Relaxed surfaces of RbBr (Pm-3m)

Miller indices refer to the conventional cell with roughly a = 4.1 Å. A slab's termination, or an adsorbate's site, needn't be the most stable one. Unless it was free, the lattice is the bulk crystal's, which may come from another functional.

A (211) slab (18 Br and 18 Rb atoms), relaxed in r2SCAN+rVV10 with the first 16 atoms held:
36
Lattice="7.0597 0 0 0 11.5284 0 0 0 30.8758" pbc="T T F"
Br 1.177 2.882 12.942
Rb 4.706 2.882 12.942
Br 1.177 8.646 12.942
Rb 4.706 8.646 12.942
Rb 2.353 0 14.606
Br 5.883 0 14.606
Rb 2.353 5.764 14.606
Br 5.883 5.764 14.606
Rb 0 2.882 16.27
Br 3.53 2.882 16.27
Rb 0 8.646 16.27
Br 3.53 8.646 16.27
Br 1.177 0 17.934
Rb 4.706 0 17.934
Br 1.177 5.764 17.934
Rb 4.706 5.764 17.934
Br 1.73 0 7.846
Rb 5.278 0 7.929
Rb 2.447 2.802 9.641
Br 5.981 2.855 9.585
Rb 2.447 8.726 9.64
Br 5.981 8.674 9.587
Br 3.34 5.765 11.203
Rb 6.849 5.763 11.242
Rb 0.092 0.001 11.313
Br 3.629 0 11.321
Rb 2.262 2.881 19.563
Br 5.783 2.883 19.555
Rb 2.564 8.647 19.634
Br 6.073 8.646 19.673
Rb 6.965 0.08 21.235
Rb 6.966 5.684 21.236
Br 3.432 0.027 21.291
Br 3.432 5.737 21.289
Rb 4.135 2.882 22.947
Br 0.623 2.882 23.03

A (110) slab (5 Br and 5 Rb atoms), relaxed in r2SCAN+rVV10:
10
Lattice="4.0759 0 0 0 5.7642 0 0 0 27.4284" pbc="T T F"
Br 2.038 0 7.936
Rb 0 2.882 8.005
Rb 0 0 10.806
Br 2.038 2.882 10.826
Br 2.038 0 13.714
Rb 0 2.882 13.714
Rb 0 0 16.623
Br 2.038 2.882 16.602
Rb 0 2.882 19.424
Br 2.038 0 19.493

A (211) slab (9 Br and 9 Rb atoms), relaxed in r2SCAN+rVV10:
18
Lattice="5.7642 0 0 0 7.0597 0 0 0 29.2119" pbc="T T F"
Br 0 6.176 7.917
Rb 0 2.651 7.998
Br 2.882 3.425 9.56
Rb 2.882 6.927 9.594
Br 0 1.213 11.3
Rb 0 4.747 11.289
Rb 2.882 2.34 12.929
Br 2.882 5.865 12.93
Rb 0 0 14.606
Br 0 3.53 14.606
Br 2.882 1.194 16.282
Rb 2.882 4.72 16.283
Rb 0 2.313 17.923
Br 0 5.847 17.912
Rb 2.882 0.133 19.617
Br 2.882 3.635 19.652
Rb 0 4.409 21.214
Br 0 0.883 21.295

A (221) slab (22 Br and 22 Rb atoms), relaxed in r2SCAN+rVV10:
44
Lattice="9.114 0 0 -3.6456 10.9368 0 0 0 30.845" pbc="T T F"
Br 0.892 0.271 7.977
Rb 1.754 3.384 8.609
Rb -0.155 9.284 8.629
Br 2.408 6.835 9.146
Br 4.578 1.543 9.301
Rb 3.734 10.344 9.792
Rb 5.369 4.837 10.026
Br 6.429 8.051 10.632
Br -0.914 2.907 10.662
Rb 1.805 0.598 11.339
Rb 0.033 6.092 11.52
Br 2.735 3.939 12.041
Br 0.921 9.425 11.996
Rb 3.635 7.313 12.647
Rb 5.483 1.803 12.658
Br 4.565 10.624 13.313
Br 6.351 5.167 13.422
Rb -0.003 3.026 14.058
Rb -1.831 8.512 14.065
Br 2.737 0.89 14.752
Br 0.918 6.402 14.787
Rb 3.646 4.253 15.422
Rb 1.823 9.722 15.422
Br 6.374 2.104 16.058
Br 4.554 7.616 16.093
Rb -1.819 5.48 16.787
Rb -3.637 10.931 16.78
Br 0.941 3.34 17.423
Br -0.919 8.819 17.532
Rb 3.656 1.194 18.198
Rb 1.808 6.704 18.187
Br 4.556 4.567 18.804
Br 2.725 10.018 18.849
Rb 7.258 2.415 19.325
Rb 5.486 7.908 19.506
Br 0.862 0.455 20.213
Br -0.909 5.6 20.183
Rb 1.922 3.669 20.819
Rb -0.089 9.099 21.053
Br 2.713 6.963 21.544
Br 4.884 1.672 21.699
Rb 5.537 5.122 22.236
Rb 3.801 10.16 22.216
Br -2.715 8.235 22.868

A (320) slab (28 Br and 28 Rb atoms), relaxed in r2SCAN+rVV10:
56
Lattice="8.1518 0 0 0 14.6959 0 0 0 31.7263" pbc="T T F"
Br 2.038 14.673 7.982
Rb 0.098 2.597 8.64
Rb 3.978 2.597 8.64
Br 6.114 5.193 9.137
Br 2.038 5.28 9.117
Rb 4.093 7.96 9.737
Rb 8.134 7.96 9.737
Br 6.114 10.698 10.197
Br 2.038 10.599 10.264
Rb 0.101 13.398 10.588
Rb 3.975 13.398 10.588
Br 6.114 1.529 11.059
Br 2.038 1.816 11.416
Rb 0.001 4.58 11.975
Rb 4.075 4.58 11.975
Br 2.038 7.332 12.55
Br 6.114 7.353 12.537
Rb 4.084 10.184 13.04
Rb 8.144 10.184 13.04
Br 6.114 13.014 13.526
Br 2.038 13.024 13.551
Rb 4.083 1.113 14.119
Rb 8.145 1.113 14.119
Br 6.114 3.924 14.713
Br 2.038 3.963 14.793
Rb 0.005 6.785 15.36
Rb 4.071 6.785 15.36
Br 2.038 9.614 15.859
Br 6.114 9.604 15.867
Rb 4.081 12.432 16.367
Rb 8.147 12.432 16.367
Br 6.114 0.559 16.933
Br 2.038 0.598 17.014
Rb 0.007 3.408 17.607
Rb 4.069 3.408 17.607
Br 2.038 6.203 18.201
Br 6.114 6.193 18.176
Rb 0.008 9.034 18.687
Rb 4.068 9.034 18.687
Br 2.038 11.865 19.189
Br 6.114 11.886 19.176
Rb 4.077 14.638 19.752
Rb 8.151 14.638 19.752
Br 6.114 2.705 20.31
Br 2.038 2.993 20.668
Rb 4.177 5.82 21.139
Rb 8.051 5.82 21.139
Br 2.038 8.52 21.529
Br 6.114 8.619 21.462
Rb 0.017 11.258 21.989
Rb 4.059 11.258 21.989
Br 6.114 13.938 22.609
Br 2.038 14.025 22.589
Rb 4.174 1.925 23.086
Rb 8.054 1.925 23.086
Br 6.114 4.544 23.745
